Crystal record: Hf2Nb5VS12 (P1)

Hf2Nb5VS12 was built from HfNb3O6 (R-3; itself a constructed crystal) by replacing O by S, then replacing 16.7% of the Nb by V in an ordered pattern.

Structure relaxed by HSE06 in our DFT code. Relaxed separately: r2SCAN (our DFT code) and the machine-learned potential MACE-MPA-0.

Computing times, on virtual CPUs of a shared AMD EPYC server
Method | k-points | One run
HSE06 (our DFT code) | 2×2×2 | 70 s on 2 CPUs
r2SCAN (our DFT code) | 3×3×3 | 3.5 min on 1 CPU
LAK (VASP) | 3×3×3 | not given
r2SCAN-L (VASP) | 3×3×3 | not given
MACE-MPA-0 | n/a | under 1 s on 1 CPU
One run is the wall time to compute the 20-atom cell from scratch, at fixed geometry with those k-points, plus any analysis of its bands, orbitals and charges, which differs between methods. Semilocal runs correct the energies, forces and stresses of HSE06 (our DFT code) for a coarse k-mesh, and a single run's time leaves them out.

The formation energy's elemental references include the S8 molecule. The HSE06 k-mesh is coarse, which can put its gap about 0.05 eV off.

The crystal is triclinic (P1). Its primitive cell in extended XYZ format, in Å:
20
Lattice="4.6284 2.6521 5.6564 -4.6013 2.6557 5.6326 0.0166 -5.3552 5.6666" pbc="T T T"
S -0.708 1.89 11.313
S 0.761 -1.904 5.64
S -1.263 -1.589 11.302
S 1.211 1.592 5.717
S 2.04 -0.319 11.311
S -1.934 0.332 5.661
S 3.219 1.152 8.451
S -3.169 -1.225 8.54
S -2.537 2.14 8.375
S 2.635 -2.209 8.547
S -0.553 -3.388 8.423
S 0.529 3.256 8.431
V -0.561 1.527 7.322
Nb 0.608 -1.668 9.706
Nb -1.098 -1.346 7.265
Nb 1.128 1.319 9.671
Nb 1.729 -0.315 7.281
Nb -1.682 0.286 9.671
Hf 0.065 0.014 4.141
Hf 0.019 -0.019 12.788

At 0 K, HSE06 finds no imaginary vibration at the zone centre.

Property | HSE06 | r2SCAN | MACE-MPA-0
Band gap (eV) | 1.22 | 0.71 | n/a
Formation energy (eV/atom) | −1.250 | −1.295 | −1.034
Volume per atom (Å³) | 20.89 | 21.09 | 21.08
Bulk modulus (GPa) | n/a | n/a | 47

PBEsol in our DFT code disagrees on the band gap, giving 0.34 eV.